Relaxed point defects in LiZr2Cu3O6 (C2/m)

Each is one defect in a periodic cell, named by the atoms that it adds and removes. Nearby atoms may have rearranged, and its site needn't be the most stable one. Unless it was free, the lattice is the bulk crystal's, which may come from another functional.

One O vacancy (Cu18Li6O35Zr12, charge +2), loosely relaxed in r2SCAN:
71
Lattice="0 -9.6936 0 8.4073 -4.8468 -0.003 -3.743 0 11.4847" pbc="T T T"
Zr 8.403 -8.104 0.003
Zr 5.691 -3.287 0.024
Li 5.579 -9.709 0.094
Zr 0.003 -6.48 0.103
Li 2.837 -4.863 0.099
Zr 5.666 -6.481 0.155
O 4.56 -11.419 0.891
O 7.516 -9.702 1.037
O 4.508 -8.047 0.964
O 1.907 -6.636 0.993
O 1.888 -3.088 0.982
O 7.42 -12.853 1.11
O 7.446 -6.625 1.121
O 4.751 -4.848 1.067
Cu 4.793 -11.507 2.714
Cu 4.636 -8.045 2.802
Cu 1.913 -6.466 2.815
Cu 1.941 -3.197 2.812
Cu 7.285 -12.846 2.923
Cu 7.361 -9.712 2.854
Cu 7.287 -6.519 2.921
Cu 4.684 -4.806 2.891
Cu 3.369 -10.068 4.125
O 1.608 -9.613 4.54
O 4.709 -11.405 4.563
O 4.709 -7.94 4.627
O 1.875 -6.522 4.635
O 1.909 -3.116 4.638
O -0.987 -8.015 4.741
O -1.158 -4.806 4.666
O 4.557 -4.796 4.709
O -0.997 -1.614 4.73
Zr 0.883 -11.247 5.616
Li 6.495 -4.821 5.645
Zr 6.506 -11.273 5.734
Zr 0.889 -8.06 5.69
Zr 3.686 -6.441 5.663
Li 0.896 -4.803 5.688
Zr 6.496 -8.041 5.771
Zr 3.672 -3.231 5.781
Li 3.688 -9.633 6.733
O -0.071 -6.46 6.717
O -0.044 -3.142 6.699
O 5.466 -12.737 6.823
O 2.683 -11.347 6.794
O 0.112 -9.674 6.793
O 2.691 -7.936 6.811
O 5.455 -6.551 6.802
O 2.832 -4.832 6.768
O 5.666 -9.669 6.86
Cu 0.081 -6.338 8.524
Cu 0.068 -3.322 8.497
Cu 5.564 -12.85 8.634
Cu 2.767 -11.502 8.616
Cu -0.158 -9.701 8.589
Cu 2.741 -7.85 8.636
Cu 5.569 -6.503 8.61
Cu 2.678 -4.878 8.591
Cu -2.701 -4.849 8.692
O 0.155 -6.408 10.348
O 0.119 -3.338 10.32
O 2.929 -11.486 10.429
O -0.257 -9.715 10.435
O 2.698 -4.913 10.437
O -2.801 -1.637 10.448
O -2.803 -8.083 10.473
O 2.861 -7.948 10.453
O -2.853 -4.884 10.511
Li 4.587 -4.866 10.862
Zr -0.851 -7.884 11.15
Zr -0.853 -1.85 11.162

One Cu vacancy (Cu17Li6O36Zr12, charge -1), loosely relaxed in r2SCAN:
71
Lattice="0 -9.6936 0 8.4073 -4.8468 -0.003 -3.743 0 11.4847" pbc="T T T"
Zr 0.005 -3.231 0.012
Zr 2.79 -8.044 0.083
Zr 0.044 -6.466 0.103
Li 2.789 -4.883 0.083
O 4.625 -11.385 1.022
O 4.664 -8.014 1.039
O 1.832 -6.543 1.017
O 7.429 -6.529 1.046
O 4.813 -4.843 1.045
O 1.823 -3.121 1.049
O 7.411 -12.858 1.071
O 1.977 -9.714 1.059
O 7.544 -9.672 1.062
Cu 7.316 -12.968 2.892
Cu 4.673 -11.343 2.852
Cu 1.87 -9.856 2.871
Cu 7.317 -9.612 2.869
Cu 4.826 -8.124 2.853
Cu 7.461 -6.502 2.878
Cu 4.832 -4.77 2.869
Cu 1.868 -3.03 2.873
O 4.712 -11.382 4.683
O 1.756 -9.712 4.683
O -0.927 -8.021 4.711
O 4.73 -8.018 4.674
O 1.897 -6.545 4.709
O -1.076 -4.845 4.696
O 4.597 -4.827 4.676
O 1.914 -3.129 4.697
O -0.892 -1.699 4.71
Zr 3.677 -6.471 5.63
Zr 0.956 -8.041 5.665
Li 0.946 -4.886 5.654
Zr 3.735 -3.234 5.734
Zr 0.918 -11.291 5.777
Zr 6.526 -11.313 5.752
Li -1.881 -9.69 5.776
Li 3.727 -9.692 5.753
Zr 6.518 -8.067 5.773
O 5.533 -12.832 6.822
O 2.759 -11.382 6.794
O 0.101 -9.679 6.797
O 5.69 -9.698 6.815
O 2.77 -8.027 6.759
O -0.064 -6.553 6.786
O 5.525 -6.536 6.774
O 2.915 -4.853 6.767
O -0.048 -3.172 6.795
Cu 2.823 -11.346 8.619
Cu -0.004 -9.674 8.611
Cu 5.567 -9.691 8.634
Cu 2.84 -8.051 8.581
Cu -0.01 -6.527 8.61
Cu 5.568 -6.5 8.594
Cu 2.832 -4.842 8.587
Cu -0.002 -3.216 8.617
Cu 5.565 -12.9 8.65
O 2.872 -11.383 10.438
O -0.107 -9.675 10.425
O 2.866 -7.984 10.409
O 0.052 -6.555 10.434
O 2.709 -4.846 10.407
O 0.038 -3.177 10.44
O -2.768 -1.691 10.421
O -2.778 -8.029 10.478
O -2.926 -4.85 10.457
Zr -0.932 -11.287 11.439
Zr 1.886 -12.908 11.453
Li -3.737 -9.691 11.472
Li 1.871 -9.685 11.451
Zr 1.866 -6.464 11.465

One Zr vacancy (Cu18Li6O36Zr11, charge -4), loosely relaxed in r2SCAN:
71
Lattice="0 -9.6936 0 8.4073 -4.8468 -0.003 -3.743 0 11.4847" pbc="T T T"
Li 8.404 -14.505 -0.001
Zr 0 -3.483 0.007
Zr 5.6 -6.466 0.06
O 4.617 -8.007 1.032
O 7.43 -6.552 1.03
O 4.757 -4.843 1.024
O 7.372 -13.134 1.149
O 4.592 -11.442 1.088
O 2.022 -9.696 1.1
O 7.334 -9.526 1.133
O 2.11 -6.427 1.135
O 1.782 -3.089 1.112
Cu 4.711 -8.013 2.846
Cu 7.475 -6.534 2.85
Cu 4.62 -4.835 2.837
Cu 4.668 -11.41 2.888
Cu 1.854 -9.68 2.894
Cu 7.303 -9.61 2.902
Cu -0.943 -8.182 2.918
Cu 2.041 -6.463 2.905
Cu 1.861 -3.133 2.911
O 4.632 -11.416 4.715
O 1.752 -9.599 4.717
O -0.82 -8.067 4.745
O 4.81 -8.037 4.692
O 1.822 -6.558 4.726
O -1.003 -4.762 4.736
O 4.569 -4.75 4.681
O 1.955 -3.211 4.74
O -0.965 -1.726 4.703
Zr 6.532 -11.311 5.501
Zr 3.737 -6.461 5.483
Zr 0.919 -1.604 5.534
Li -1.871 -9.671 5.741
Li 0.921 -4.856 5.68
Li 3.742 -9.706 5.798
Zr 3.734 -12.925 5.963
Zr 0.938 -8.071 5.973
Zr -1.867 -3.228 5.979
O 5.629 -12.819 6.75
O 2.707 -11.313 6.736
O 5.676 -9.785 6.745
O 2.853 -7.979 6.742
O 0.105 -9.77 6.805
O -0.121 -6.479 6.753
O 5.477 -6.483 6.763
O 2.903 -4.94 6.753
O 0.018 -3.09 6.799
Cu 5.569 -13.029 8.573
Cu 2.654 -11.311 8.57
Cu 0.05 -9.708 8.647
Cu 2.817 -7.962 8.574
Cu 0.002 -6.557 8.574
Cu 5.558 -6.503 8.614
Cu 2.828 -4.87 8.58
Cu -2.634 -4.751 8.57
Cu -0.038 -3.15 8.643
O 2.573 -11.29 10.338
O -2.714 -8.297 10.341
O -2.672 -4.661 10.338
O 2.879 -7.946 10.377
O 0.076 -6.609 10.37
O 2.644 -4.85 10.375
O -2.774 -1.703 10.436
O -0.093 -9.684 10.457
O 0.039 -3.168 10.46
Zr -0.951 -1.617 11.411
Zr 2.073 -12.809 11.48
Li 1.889 -9.726 11.479
Zr -1.148 -7.961 11.483
Li -0.964 -4.865 11.479

One Zr vacancy (Cu18Li6O36Zr11, charge -3, atomic moments summing to 1 μB), loosely relaxed in r2SCAN:
71
Lattice="0 -9.6936 0 8.4073 -4.8468 -0.003 -3.743 0 11.4847" pbc="T T T"
Li 8.405 -14.515 -0.001
Zr 2.599 -7.96 0.001
Zr 0.002 -3.484 0.004
Zr 5.605 -6.472 0.05
O 4.612 -8.003 1.03
O 7.434 -6.557 1.027
O 4.761 -4.841 1.019
O 7.378 -13.135 1.149
O 4.593 -11.442 1.087
O 2.022 -9.694 1.102
O 7.329 -9.53 1.132
O 2.106 -6.421 1.133
O 1.784 -3.089 1.111
Cu 4.707 -8.011 2.843
Cu 7.469 -6.554 2.842
Cu 4.614 -4.837 2.827
Cu 4.66 -11.405 2.884
Cu 1.859 -9.681 2.893
Cu 7.294 -9.583 2.896
Cu -0.932 -8.184 2.911
Cu 2.047 -6.457 2.899
Cu 1.863 -3.133 2.909
O 4.642 -11.416 4.71
O 1.75 -9.606 4.713
O -0.828 -8.059 4.737
O 4.802 -8.032 4.686
O 1.834 -6.559 4.719
O -1.01 -4.769 4.73
O 4.57 -4.759 4.669
O 1.952 -3.206 4.737
O -0.958 -1.729 4.693
Zr 6.533 -11.31 5.531
Zr 3.742 -6.458 5.504
Zr 0.916 -1.605 5.548
Li -1.872 -9.675 5.741
Li 0.923 -4.856 5.681
Li 3.741 -9.706 5.795
Zr 3.736 -12.931 5.939
Zr 0.935 -8.07 5.956
Zr -1.871 -3.227 5.958
O 2.71 -11.322 6.741
O 2.845 -7.979 6.745
O 5.62 -12.82 6.762
O 0.105 -9.763 6.808
O 5.68 -9.775 6.755
O -0.113 -6.482 6.759
O 5.485 -6.488 6.773
O 2.907 -4.933 6.76
O 0.008 -3.089 6.807
Cu 5.583 -13.029 8.583
Cu 2.628 -11.305 8.574
Cu 0.045 -9.708 8.649
Cu 2.819 -7.963 8.575
Cu 0.008 -6.555 8.579
Cu 5.561 -6.51 8.622
Cu 2.823 -4.88 8.585
Cu -2.625 -4.745 8.578
Cu -0.033 -3.142 8.649
O 2.573 -11.285 10.336
O -2.72 -8.303 10.344
O -2.671 -4.668 10.34
O 2.88 -7.952 10.374
O 0.079 -6.608 10.373
O 2.644 -4.849 10.378
O -2.774 -1.709 10.439
O -0.096 -9.682 10.455
O 0.046 -3.164 10.461
Zr -0.953 -1.612 11.42
Zr 2.069 -12.813 11.48
Li 1.883 -9.72 11.48
Li -0.962 -4.862 11.478

One interstitial O atom (Cu18Li6O37Zr12, charge -2), loosely relaxed in r2SCAN:
73
Lattice="0 -9.6936 0 8.4073 -4.8468 -0.003 -3.743 0 11.4847" pbc="T T T"
Li 8.368 -4.917 0.004
Li 2.727 -4.837 0.042
Zr 8.319 -11.397 0.082
Zr 5.598 -6.529 0.14
Zr 2.769 -1.694 0.177
O 7.31 -12.961 0.918
O 4.694 -11.498 0.864
O 4.714 -4.822 0.876
O 1.903 -9.67 1.046
O 7.563 -9.727 1.032
O 1.836 -6.588 0.961
O 4.526 -8.106 1.056
O 7.414 -6.765 1.112
O 1.687 -3.239 1.082
Cu 4.8 -11.517 2.691
Cu 4.684 -4.755 2.709
Cu 7.378 -12.882 2.752
Cu 7.385 -9.658 2.829
Cu 1.886 -6.605 2.773
Cu 1.835 -9.65 2.858
Cu 4.651 -8.077 2.872
Cu 7.402 -6.63 2.909
Cu 1.801 -3.189 2.879
O 4.761 -11.464 4.533
O 4.535 -4.778 4.542
O -0.805 -7.952 4.593
O 1.946 -6.663 4.58
O -1.192 -4.707 4.628
O 1.757 -9.632 4.675
O 4.747 -8.006 4.697
O 1.987 -3.079 4.669
O -0.947 -1.669 4.72
Zr 6.564 -11.26 5.531
Zr 3.735 -6.408 5.546
Zr 0.927 -1.598 5.615
Zr 3.772 -12.883 5.761
Li -1.835 -9.692 5.772
Li 3.703 -9.636 5.775
Zr 0.95 -8.027 5.807
Zr -1.895 -3.204 5.916
O 5.633 -12.802 6.706
O 2.785 -11.298 6.682
O 5.657 -9.758 6.748
O 5.515 -6.44 6.743
O 0.088 -9.681 6.758
O 2.78 -7.917 6.768
O -0.078 -6.475 6.77
O 3.072 -4.86 6.789
O -0.059 -3.041 6.808
Li 1.16 -4.54 7.223
Cu 5.601 -12.896 8.542
Cu 2.875 -11.297 8.528
Cu -0.102 -9.727 8.578
Cu 5.512 -9.74 8.573
Cu 2.822 -8.013 8.599
Cu -0.062 -6.7 8.583
Cu 5.559 -6.467 8.606
Cu -0.352 -3.04 8.646
Cu 3.24 -5.041 8.673
O 1.691 -3.556 8.889
O 2.883 -11.299 10.387
O -0.2 -9.825 10.398
O 2.763 -8.083 10.43
O -2.813 -8.025 10.376
O 0.113 -6.658 10.385
O -2.945 -4.953 10.399
O 2.918 -5.153 10.529
O -0.314 -3.237 10.504
O -2.779 -1.705 10.46
Zr 1.796 -3.365 10.891
Zr 4.637 -8.152 11.306
Zr -0.968 -8.142 11.327
Li 1.872 -9.836 11.409

One interstitial O atom (Cu18Li6O37Zr12, charge -1, atomic moments summing to 1 μB), loosely relaxed in r2SCAN:
73
Lattice="0 -9.6936 0 8.4073 -4.8468 -0.003 -3.743 0 11.4847" pbc="T T T"
Li 2.74 -4.865 0.004
Li 8.383 -4.909 0.032
Zr 8.324 -11.405 0.094
Zr 5.609 -6.543 0.154
Zr 2.775 -1.669 0.223
O 7.297 -12.951 0.937
O 4.698 -11.504 0.898
O 4.738 -4.823 0.894
O 7.547 -9.723 0.998
O 1.904 -9.646 1.043
O 4.535 -8.102 1.037
O 1.827 -6.594 0.966
O 7.437 -6.75 1.095
O 1.701 -3.24 1.071
Cu 4.794 -11.493 2.725
Cu 4.695 -4.773 2.73
Cu 7.366 -12.866 2.77
Cu 7.387 -9.691 2.801
Cu 1.875 -6.597 2.781
Cu 1.851 -9.639 2.858
Cu 4.636 -8.062 2.852
Cu 7.416 -6.609 2.894
Cu 1.805 -3.193 2.874
O 4.748 -11.433 4.564
O -0.816 -7.953 4.61
O 1.946 -6.649 4.591
O 4.542 -4.785 4.564
O -1.184 -4.728 4.603
O 1.762 -9.632 4.677
O 4.738 -7.989 4.674
O 1.975 -3.077 4.671
O -0.938 -1.657 4.708
Zr 0.93 -11.279 5.625
Zr 6.563 -11.26 5.551
Zr 3.728 -6.413 5.563
Zr 3.767 -12.881 5.742
Li -1.841 -9.68 5.769
Li 3.71 -9.641 5.762
Zr 0.945 -8.03 5.797
Zr -1.896 -3.203 5.831
O 5.62 -12.796 6.711
O 2.777 -11.309 6.701
O 0.092 -9.677 6.77
O 5.681 -9.728 6.751
O 2.779 -7.92 6.772
O -0.066 -6.463 6.774
O 5.51 -6.477 6.772
O 3.062 -4.854 6.811
O -0.081 -3.035 6.814
Li 1.07 -4.643 7.065
Cu 2.896 -11.242 8.528
Cu -2.777 -8.01 8.545
Cu 5.508 -9.778 8.567
Cu -0.077 -9.709 8.592
Cu 2.797 -8.041 8.595
Cu -0.067 -6.694 8.593
Cu 5.589 -6.468 8.613
Cu 3.149 -4.989 8.689
Cu -0.256 -3.016 8.662
O 1.556 -3.812 8.888
O 2.868 -11.364 10.36
O -0.18 -9.821 10.413
O 2.773 -8.062 10.419
O -2.816 -8.019 10.371
O 0.115 -6.62 10.397
O -2.947 -4.964 10.389
O -2.752 -1.703 10.447
O 2.947 -5.118 10.533
O -0.278 -3.181 10.495
Zr 1.788 -3.377 10.959
Zr 4.653 -8.153 11.298
Zr -0.965 -8.124 11.305
Li 1.86 -9.833 11.411

One interstitial Cu atom (Cu19Li6O36Zr12, charge +1), loosely relaxed in r2SCAN:
73
Lattice="0 -9.6936 0 8.4073 -4.8468 -0.003 -3.743 0 11.4847" pbc="T T T"
Li 5.57 -9.694 0.026
Zr 2.78 -8.07 0.148
Zr -0.027 -3.239 0.108
Zr 5.581 -3.236 0.063
O 7.419 -12.814 1.028
O 4.587 -11.387 1.047
O 7.358 -6.54 1.031
O 4.71 -4.883 0.992
O 1.938 -9.728 1.069
O 7.543 -9.734 1.058
O 4.64 -7.957 1.059
O 1.77 -6.497 1.058
O 1.822 -3.143 1.061
Cu -0.867 -7.897 2.838
Cu 7.48 -6.648 2.837
Cu 4.475 -4.859 2.794
Cu 4.652 -11.397 2.863
Cu 1.807 -9.694 2.879
Cu 7.458 -9.686 2.876
Cu 4.691 -7.984 2.873
Cu 1.802 -6.481 2.879
Cu 1.848 -3.201 2.881
O 4.529 -4.804 4.626
Li 6.502 -4.839 4.637
O 4.668 -11.437 4.683
O 1.697 -9.644 4.695
O -0.884 -8.023 4.664
O 4.744 -8.002 4.694
O 1.822 -6.542 4.708
O -1.05 -4.789 4.703
O 1.908 -3.203 4.712
O -0.955 -1.706 4.668
Zr 6.518 -11.292 5.595
Zr 3.685 -6.464 5.58
Zr 0.918 -1.632 5.608
Li 0.9 -4.853 5.71
Zr 3.701 -12.922 5.845
Li 3.705 -9.689 5.807
Zr 0.904 -8.074 5.87
Zr -1.902 -3.234 5.868
O 5.549 -12.786 6.833
O 2.709 -11.352 6.76
O 5.662 -9.739 6.771
O 2.767 -7.988 6.758
O 5.449 -6.551 6.834
O -0.135 -6.533 6.785
O 2.914 -4.898 6.78
O -0.054 -3.105 6.788
O 0.133 -9.747 6.864
Cu -1.893 -9.708 7.268
Cu 2.77 -11.357 8.591
Cu 5.557 -9.698 8.598
Cu 2.804 -8.036 8.59
Cu -0.075 -6.562 8.607
Cu 2.817 -4.859 8.601
Cu -0.027 -3.145 8.609
Cu 5.556 -12.739 8.668
Cu 0.149 -9.678 8.701
Cu 5.445 -6.631 8.668
O 2.799 -11.407 10.411
O 2.852 -8.027 10.414
O -0.019 -6.59 10.423
O -2.939 -4.805 10.42
O 2.691 -4.816 10.415
O 0.033 -3.15 10.425
O -0.087 -9.653 10.5
O -2.753 -8.017 10.476
O -2.815 -1.709 10.474
Zr 1.839 -6.468 11.347
Zr 4.638 -11.3 11.38
Zr -0.959 -1.612 11.418
Li -0.956 -4.842 11.478
Li 4.648 -4.847 11.457

One interstitial Zr atom (Cu18Li6O36Zr13, charge +4), loosely relaxed in r2SCAN:
73
Lattice="0 -9.6936 0 8.4073 -4.8468 -0.003 -3.743 0 11.4847" pbc="T T T"
Li 5.465 -9.673 0.037
Zr 2.619 -8.075 0.016
Zr 8.245 -8.091 0.034
Zr 5.403 -6.501 0.002
Zr 2.648 -1.566 0.019
O 7.244 -12.829 1.039
O 4.514 -11.349 0.988
Li -0.112 -9.655 0.991
O 7.357 -9.685 0.983
O 4.508 -8.014 1.017
O 1.625 -6.563 1.039
O 4.766 -4.811 0.987
O 1.634 -3.062 1.038
O 1.848 -9.676 1.137
O 7.256 -6.498 1.064
Cu 4.733 -11.288 2.822
Cu 7.263 -9.715 2.804
Cu 4.695 -8.114 2.841
Cu 1.891 -6.665 2.822
Cu 4.764 -4.802 2.817
Cu 1.897 -2.989 2.828
Cu 7.366 -12.716 2.887
Cu 7.405 -6.648 2.898
Cu 2.017 -9.702 2.951
O 2.044 -6.553 4.633
O -0.937 -4.91 4.637
O 4.674 -4.876 4.641
O 1.988 -3.12 4.644
O 4.889 -11.321 4.667
O 4.79 -8.066 4.68
O -0.745 -7.9 4.719
Li 1.035 -4.845 4.653
O -0.678 -1.8 4.713
O 1.948 -9.737 4.775
Zr 3.872 -12.884 5.527
Zr 1.084 -8.112 5.649
Zr -1.794 -3.283 5.604
Li 3.835 -9.72 5.695
Zr 3.875 -6.481 5.7
Zr 1.057 -11.303 5.836
Li -1.775 -9.691 5.811
Zr -1.776 -6.465 5.823
O 5.624 -12.89 6.729
O 5.715 -6.564 6.7
O 2.912 -11.469 6.753
O 0.176 -9.663 6.784
O 5.921 -9.655 6.84
O 2.827 -7.905 6.8
O 2.938 -4.829 6.768
O 0.193 -6.408 6.944
O 0.215 -3.347 6.943
Zr 1.347 -4.874 7.887
Cu -2.666 -1.693 8.523
Cu 2.811 -11.349 8.552
Cu -0.13 -9.697 8.585
Cu -2.76 -8.049 8.556
Cu 2.795 -7.96 8.604
Cu -2.738 -4.81 8.642
Cu -0.375 -6.902 8.68
Cu -0.329 -2.825 8.665
Cu 3.966 -5.367 9.83
O 2.15 -4.82 9.845
O -2.939 -1.609 10.346
O 2.722 -11.41 10.352
O -0.321 -9.674 10.392
O -2.875 -7.948 10.368
O 2.718 -7.938 10.409
O -3.03 -4.801 10.438
O -0.163 -6.53 10.467
O -0.186 -3.129 10.464
Zr 4.519 -11.298 11.428
Li -1.123 -4.824 11.354
Zr 1.695 -3.165 11.412

One interstitial Zr atom (Cu18Li6O36Zr13, charge +3, atomic moments summing to 0.7 μB), loosely relaxed in r2SCAN:
73
Lattice="0 -9.6936 0 8.4073 -4.8468 -0.003 -3.743 0 11.4847" pbc="T T T"
Li 5.502 -9.655 0.003
Zr 5.44 -6.507 0.002
Zr 8.276 -11.29 0.073
Zr 2.699 -11.239 0.143
O 4.568 -11.367 1.038
Li -0.076 -9.615 0.992
O 7.418 -9.631 1.029
O 4.49 -8.017 0.956
O 1.74 -6.556 0.973
O 7.314 -6.505 1.029
O 4.782 -4.809 0.966
O 1.655 -3.1 1.027
O 7.228 -12.818 1.111
O 1.897 -9.592 1.112
Cu 4.663 -8.084 2.782
Cu 1.931 -6.648 2.777
Cu 4.725 -4.824 2.791
Cu 1.863 -3.036 2.826
Cu 4.792 -11.288 2.877
Cu 2.032 -9.66 2.931
Cu 7.293 -9.745 2.856
Cu 7.426 -6.656 2.867
Cu 7.348 -12.686 2.959
O 4.762 -8.02 4.618
O 2.055 -6.579 4.596
O 4.621 -4.891 4.609
O 1.936 -3.131 4.642
O 4.888 -11.315 4.725
O -0.937 -4.964 4.699
O -0.706 -1.795 4.691
O 1.911 -9.747 4.751
O -0.804 -7.883 4.798
Li 1.024 -4.891 4.753
Zr 3.85 -12.874 5.497
Zr 6.576 -8.163 5.529
Zr 1.069 -8.102 5.626
Li 3.845 -9.717 5.725
Zr 3.864 -6.471 5.729
Zr 1.021 -11.308 5.843
Li -1.801 -9.691 5.788
Zr -1.791 -6.491 6.047
O 5.511 -12.998 6.731
O 5.711 -6.587 6.688
O 2.868 -11.48 6.766
O 0.164 -9.656 6.773
O 5.759 -9.587 6.783
O 2.825 -7.94 6.775
O 2.898 -4.836 6.753
O 0.3 -6.369 6.934
O 0.196 -3.347 6.954
Zr 1.331 -4.882 7.908
Cu -2.656 -1.685 8.515
Cu 5.569 -12.888 8.581
Cu 2.82 -11.355 8.576
Cu -0.147 -9.719 8.567
Cu 2.859 -8.007 8.58
Cu -0.792 -6.7 8.635
Cu -2.735 -4.976 8.614
Cu -0.277 -2.791 8.683
Cu 4.082 -5.238 9.84
O 2.21 -4.812 9.866
O 2.776 -11.384 10.389
O -0.275 -9.742 10.383
O -3.003 -8.033 10.436
O 2.735 -7.963 10.387
O -0.049 -6.511 10.37
O -3.025 -4.862 10.431
O -2.865 -1.604 10.353
O -0.157 -3.085 10.484
Zr -1.098 -8.054 11.284
Zr 4.555 -8.081 11.405
Li -1.091 -4.827 11.403
Zr 1.727 -3.175 11.373

O in place of one Li atom (Cu18Li5O37Zr12, charge -1), loosely relaxed in r2SCAN:
72
Lattice="0 -9.6936 0 8.4073 -4.8468 -0.003 -3.743 0 11.4847" pbc="T T T"
Li 5.627 -9.732 0.012
Zr 2.811 -8.121 0.043
Zr 5.635 -6.475 0.01
Zr 2.792 -1.637 0.033
O 7.724 -13.372 0.389
O 4.615 -11.475 1.016
O 7.632 -9.717 1.024
O 4.668 -8.045 1.034
O 1.698 -6.703 1.131
O 7.385 -6.72 1.106
O 4.964 -4.813 1.091
O 1.829 -3.199 1.056
O 2.146 -9.743 1.159
O 7.131 -12.379 1.358
Cu 4.707 -11.38 2.841
Cu 7.464 -9.731 2.845
Cu 4.73 -8.075 2.852
Cu 1.779 -6.634 2.933
Cu 4.797 -4.82 2.883
Cu 1.87 -3.181 2.866
Cu -0.924 -1.767 2.906
Cu 1.947 -9.742 2.95
Cu 7.33 -12.731 3.105
O 4.799 -11.339 4.67
O 4.67 -7.998 4.672
O 1.941 -6.556 4.738
O -1.027 -4.964 4.678
O 4.612 -4.932 4.677
O 1.849 -3.129 4.68
O -0.813 -1.658 4.717
O 1.765 -9.759 4.757
O -0.937 -8.075 4.878
Zr 6.559 -8.1 5.521
Zr 3.749 -3.235 5.49
Li 3.751 -9.691 5.731
Zr 0.955 -8.107 5.704
Li 0.954 -4.878 5.715
Li -1.865 -0.032 5.758
Zr 0.943 -11.349 5.926
Zr -1.864 -6.464 5.95
Zr 3.755 -6.472 5.862
O 5.464 -12.897 6.723
O 5.631 -6.582 6.725
O 2.883 -4.792 6.671
O 2.838 -11.453 6.752
O 5.697 -9.615 6.761
O 2.774 -8.063 6.788
O 0.01 -6.552 6.843
O -0.096 -3.245 6.753
O 0.134 -9.69 6.855
Cu 2.552 -4.849 8.442
Cu -2.724 -7.863 8.501
Cu -2.721 -1.832 8.545
Cu 2.808 -11.374 8.575
Cu 2.864 -8.074 8.601
Cu -2.742 -4.846 8.587
Cu -0.027 -3.281 8.579
Cu 0.054 -9.765 8.658
Cu -0.043 -6.447 8.679
O 2.359 -4.962 10.21
O -2.498 -7.787 10.262
O -2.648 -1.879 10.346
O 2.819 -11.324 10.398
O 2.869 -8.008 10.41
O -2.858 -4.89 10.409
O 0.032 -3.199 10.405
O -0.104 -9.728 10.453
O 0.016 -6.521 10.521
Li -0.947 -4.827 11.22
Zr 1.885 -3.271 11.343
Zr 4.69 -11.357 11.394
Zr -3.727 -3.247 11.468

O in place of one Li atom (Cu18Li5O37Zr12, charge -3), loosely relaxed in r2SCAN:
72
Lattice="0 -9.6936 0 8.4073 -4.8468 -0.003 -3.743 0 11.4847" pbc="T T T"
Zr 5.632 -12.937 0.002
Zr 2.829 -8.048 0.069
Zr -0.002 -6.412 0.081
Zr 2.767 -11.293 0.2
Li 5.618 -9.63 0.431
O 7.315 -6.703 1.018
O 4.675 -11.319 1.11
O 7.663 -9.619 1.084
O 4.61 -7.858 1.103
O 4.959 -4.903 1.072
O 1.637 -3.066 1.108
O 7.378 -12.689 1.165
O 2.102 -9.607 1.232
O 1.815 -6.519 1.154
Cu 7.441 -6.673 2.83
Cu 4.723 -11.323 2.917
Cu 4.684 -7.835 2.917
Cu 4.764 -4.964 2.877
Cu -0.816 -4.746 2.897
Cu 1.661 -3.15 2.92
Cu 1.908 -9.623 3.01
Cu -0.921 -7.938 2.962
Cu 1.898 -6.483 2.973
O 4.777 -11.322 4.734
O -0.995 -4.897 4.72
O 4.548 -4.886 4.701
O -0.75 -1.677 4.658
O 1.789 -9.725 4.812
O -0.913 -7.971 4.786
O 4.645 -7.938 4.757
O 1.984 -6.48 4.806
O 1.842 -3.118 4.751
Zr 6.555 -8.039 5.531
Zr 3.726 -3.218 5.589
Zr 0.968 -8.051 5.692
Li 3.726 -9.663 5.795
Li -1.867 -9.638 5.786
Li 0.957 -4.834 5.829
Zr -1.868 -6.432 5.931
Zr 0.924 -11.302 5.984
Zr 3.752 -6.417 6.034
O 5.716 -6.471 6.692
O 5.511 -12.862 6.787
O 2.818 -11.374 6.794
O 0.075 -9.623 6.844
O 5.706 -9.585 6.769
O 0.005 -6.505 6.818
O 2.907 -4.695 6.823
O 2.712 -8.025 6.889
O -0.141 -3.146 6.854
Cu 3.259 -5.314 8.543
Cu -2.566 -1.616 8.527
Cu 2.788 -11.185 8.628
Cu -2.726 -7.916 8.61
Cu -0.125 -6.513 8.634
Cu -2.756 -4.842 8.596
Cu 0.025 -9.702 8.687
Cu 2.579 -8.411 8.74
Cu -0.129 -3.074 8.708
O 3.615 -6.662 9.77
O 2.262 -4.63 10.154
O -2.39 -1.859 10.313
O 2.939 -11.449 10.424
O -2.644 -7.777 10.409
O -0.008 -6.489 10.442
O -2.881 -4.833 10.408
O -0.238 -9.681 10.49
O 2.518 -8.509 10.609
O 0.009 -3.103 10.552
Zr 4.571 -7.957 11.173
Zr 1.974 -6.451 11.18
Li -0.946 -4.825 11.321
